Relaxed crystal structures

ZnAlGeN3 (R-3m), relaxed in r2SCAN:
{"group": "R-3m", "cell": {"a": 3.032, "c": 46.663}, "sites": [["Zn", "6c", 0, 0, 0.1196], ["Al", "3a", 0, 0, 0], ["Al", "3b", 0, 0, 0.5], ["Ge", "6c", 0, 0, 0.3924], ["N", "6c", 0, 0, 0.0764], ["N", "6c", 0, 0, 0.1907], ["N", "6c", 0, 0, 0.3551]]}

ZnAlGeN3 (Pna21), relaxed in r2SCAN:
{"group": "Pna2_1", "cell": {"a": 16.249, "b": 6.35, "c": 5.129}, "sites": [["Ge", "4a", 0.0267, 0.1241, 0.0022], ["Zn", "4a", 0.0295, 0.6253, -0.0002], ["Al", "4a", 0.194, 0.3829, -0.0019], ["Al", "4a", 0.1948, 0.8838, -0.0016], ["Ge", "4a", 0.3582, 0.1348, 0], ["Zn", "4a", 0.3593, 0.6322, 0], ["N", "4a", 0.0238, 0.1114, 0.3638], ["N", "4a", 0.0317, 0.638, 0.3955], ["N", "4a", 0.196, 0.4001, 0.3678], ["N", "4a", 0.1981, 0.8659, 0.3676], ["N", "4a", 0.3517, 0.133, 0.3639], ["N", "4a", 0.3632, 0.6341, 0.4014]]}

ZnAlGeN3 (Cc), relaxed in r2SCAN:
{"group": "Cc", "cell": {"a": 9.492, "b": 5.474, "c": 5.105, "beta": 90.18}, "sites": [["Ge", "4a", 0, 0.3321, 0], ["Zn", "4a", 0.3313, 0.3357, 0.0042], ["Al", "4a", 0.6667, 0.3368, 0.0051], ["N", "4a", 0.012, 0.347, 0.3697], ["N", "4a", 0.3339, 0.3081, 0.4011], ["N", "4a", 0.6525, 0.343, 0.3738]]}

ZnGaGeN3 (Cc), relaxed in r2SCAN:
{"group": "Cc", "cell": {"a": 9.56, "b": 5.528, "c": 5.168, "beta": 90.05}, "sites": [["Ge", "4a", 0, 0.3336, 0], ["Zn", "4a", 0.3335, 0.3368, 0.0052], ["Ga", "4a", 0.6679, 0.3351, 0.0055], ["N", "4a", 0.0086, 0.3502, 0.3654], ["N", "4a", 0.3384, 0.3134, 0.396], ["N", "4a", 0.655, 0.3345, 0.3814]]}

ZnGaGeN3 (Pna21), relaxed in r2SCAN:
{"group": "Pna2_1", "cell": {"a": 16.4, "b": 6.403, "c": 5.188}, "sites": [["Ge", "4a", 0.0256, 0.1238, 0.0016], ["Zn", "4a", 0.0283, 0.6256, 0.0004], ["Ga", "4a", 0.1935, 0.3825, 0.0017], ["Ga", "4a", 0.1941, 0.8842, 0.0018], ["Ge", "4a", 0.3597, 0.1348, 0.0022], ["Zn", "4a", 0.3616, 0.6324, 0.0016], ["N", "4a", 0.0232, 0.111, 0.3603], ["N", "4a", 0.0315, 0.6385, 0.3939], ["N", "4a", 0.1934, 0.3987, 0.3773], ["N", "4a", 0.1954, 0.8675, 0.3771], ["N", "4a", 0.355, 0.133, 0.3614], ["N", "4a", 0.3661, 0.6344, 0.3953]]}

ZnAlGeN3 (P21), relaxed in r2SCAN:
{"group": "P2_1", "cell": {"a": 5.48, "b": 5.105, "c": 5.475, "beta": 120.01}, "sites": [["Zn", "2a", 0.3322, 0.004, 0.3379], ["Ge", "2a", 0.6692, -0.0003, 0.0024], ["Al", "2a", -0.0012, 0.0045, 0.6657], ["N", "2a", 0.311, 0.4009, 0.3074], ["N", "2a", 0.6643, 0.3694, 0.0232], ["N", "2a", 0.0283, 0.373, 0.6682]]}

ZnAlGeN3 (Pna21), relaxed in r2SCAN:
{"group": "Pna2_1", "cell": {"a": 5.466, "b": 9.491, "c": 5.115}, "sites": [["Zn", "4a", 0.3353, -0.0023, 0.004], ["Ge", "4a", 0.3305, 0.3334, 0.0064], ["Al", "4a", 0.3377, 0.6665, -0.0019], ["N", "4a", 0.3085, -0.0017, 0.3997], ["N", "4a", 0.3416, 0.3205, 0.369], ["N", "4a", 0.3492, 0.68, 0.3711]]}

ZnAlGeN3 (P21), relaxed in r2SCAN:
{"group": "P2_1", "cell": {"a": 6.346, "b": 5.124, "c": 24.461, "beta": 93.49}, "sites": [["Al", "2a", 0.2589, -0.001, 0.0366], ["Al", "2a", 0.7584, -0.0017, 0.0369], ["Al", "2a", 0.0353, 0, 0.1456], ["Al", "2a", 0.5324, -0.0004, 0.1456], ["Al", "2a", 0.9819, -0.0006, 0.9284], ["Al", "2a", 0.4845, -0.0007, 0.9279], ["Zn", "2a", 0.3179, 0.0012, 0.2563], ["Ge", "2a", 0.8186, 0.0024, 0.2571], ["Zn", "2a", 0.093, 0.0013, 0.3688], ["Ge", "2a", 0.5961, 0.0023, 0.3698], ["Zn", "2a", 0.372, 0.0008, 0.4808], ["Ge", "2a", 0.8697, 0.0022, 0.4826], ["Zn", "2a", 0.2067, 0.0011, 0.8176], ["Ge", "2a", 0.7096, 0.0027, 0.8195], ["Zn", "2a", 0.4241, 0.0014, 0.7053], ["Ge", "2a", 0.9226, 0.003, 0.7073], ["Zn", "2a", 0.1453, 0.0008, 0.5932], ["Ge", "2a", 0.6479, 0.0022, 0.5951], ["N", "2a", 0.259, 0.3766, 0.0359], ["N", "2a", 0.7582, 0.3758, 0.0373], ["N", "2a", 0.048, 0.3707, 0.1436], ["N", "2a", 0.5192, 0.371, 0.1449], ["N", "2a", 0.9844, 0.3758, 0.9278], ["N", "2a", 0.4817, 0.3759, 0.9277], ["N", "2a", 0.3042, 0.3963, 0.2533], ["N", "2a", 0.8322, 0.3639, 0.2603], ["N", "2a", 0.1084, 0.395, 0.3653], ["N", "2a", 0.5814, 0.363, 0.3725], ["N", "2a", 0.355, 0.3949, 0.4775], ["N", "2a", 0.8856, 0.3631, 0.4849], ["N", "2a", 0.2086, 0.403, 0.8167], ["N", "2a", 0.7078, 0.3673, 0.8223], ["N", "2a", 0.4074, 0.3957, 0.7032], ["N", "2a", 0.9392, 0.3639, 0.7089], ["N", "2a", 0.1612, 0.3948, 0.59], ["N", "2a", 0.6326, 0.3631, 0.5974]]}

ZnAlGeN3 (P61), relaxed in r2SCAN:
{"group": "P6_1", "cell": {"a": 5.479, "c": 15.295}, "sites": [["Zn", "6a", 0.3383, 0.3289, 0.001], ["Ge", "6a", 0.6584, -0.0135, 0.0008], ["Al", "6a", -0.0023, 0.6672, -0.0007], ["N", "6a", 0.3606, 0.3361, 0.1318], ["N", "6a", 0.6513, 0.9743, 0.1261], ["N", "6a", -0.0019, 0.6849, 0.1229]]}

ZnAlGeN3 (P21), relaxed in r2SCAN:
{"group": "P2_1", "cell": {"a": 6.35, "b": 5.128, "c": 8.26, "beta": 100.39}, "sites": [["Al", "2a", 0.0258, 0, 0.1121], ["Al", "2a", 0.5263, -0.0004, 0.1103], ["Zn", "2a", 0.3612, 0.0011, 0.4409], ["Ge", "2a", 0.8628, 0.0035, 0.4466], ["Zn", "2a", 0.1976, 0.0013, 0.7812], ["Ge", "2a", 0.7008, 0.0015, 0.7837], ["N", "2a", 0.0417, 0.3689, 0.1038], ["N", "2a", 0.5086, 0.3695, 0.1078], ["N", "2a", 0.3472, 0.3967, 0.4362], ["N", "2a", 0.8775, 0.3652, 0.4527], ["N", "2a", 0.1987, 0.4029, 0.7735], ["N", "2a", 0.701, 0.3654, 0.7966]]}

ZnAlGeN3 (Pna21), relaxed in r2SCAN:
{"group": "Pna2_1", "cell": {"a": 5.436, "b": 28.554, "c": 5.12}, "sites": [["Al", "4a", 0.1665, 0.0005, -0.0006], ["Al", "4a", 0.1633, 0.1102, 0.0013], ["Ge", "4a", 0.171, 0.2217, 0.004], ["Zn", "4a", 0.169, 0.3342, 0.0031], ["Ge", "4a", 0.1719, 0.4448, 0.0018], ["Zn", "4a", 0.1669, 0.5553, -0.0014], ["Ge", "4a", 0.1708, 0.6653, -0.0055], ["Zn", "4a", 0.1713, 0.779, -0.0015], ["Al", "4a", 0.1698, 0.8901, 0], ["N", "4a", 0.1591, 0.9963, 0.3694], ["N", "4a", 0.1542, 0.1141, 0.3699], ["N", "4a", 0.1809, 0.2187, 0.3647], ["N", "4a", 0.1511, 0.3379, 0.3972], ["N", "4a", 0.1899, 0.4458, 0.3664], ["N", "4a", 0.1588, 0.5558, 0.4025], ["N", "4a", 0.1945, 0.6663, 0.3644], ["N", "4a", 0.1537, 0.7739, 0.3941], ["N", "4a", 0.1601, 0.8931, 0.3701]]}
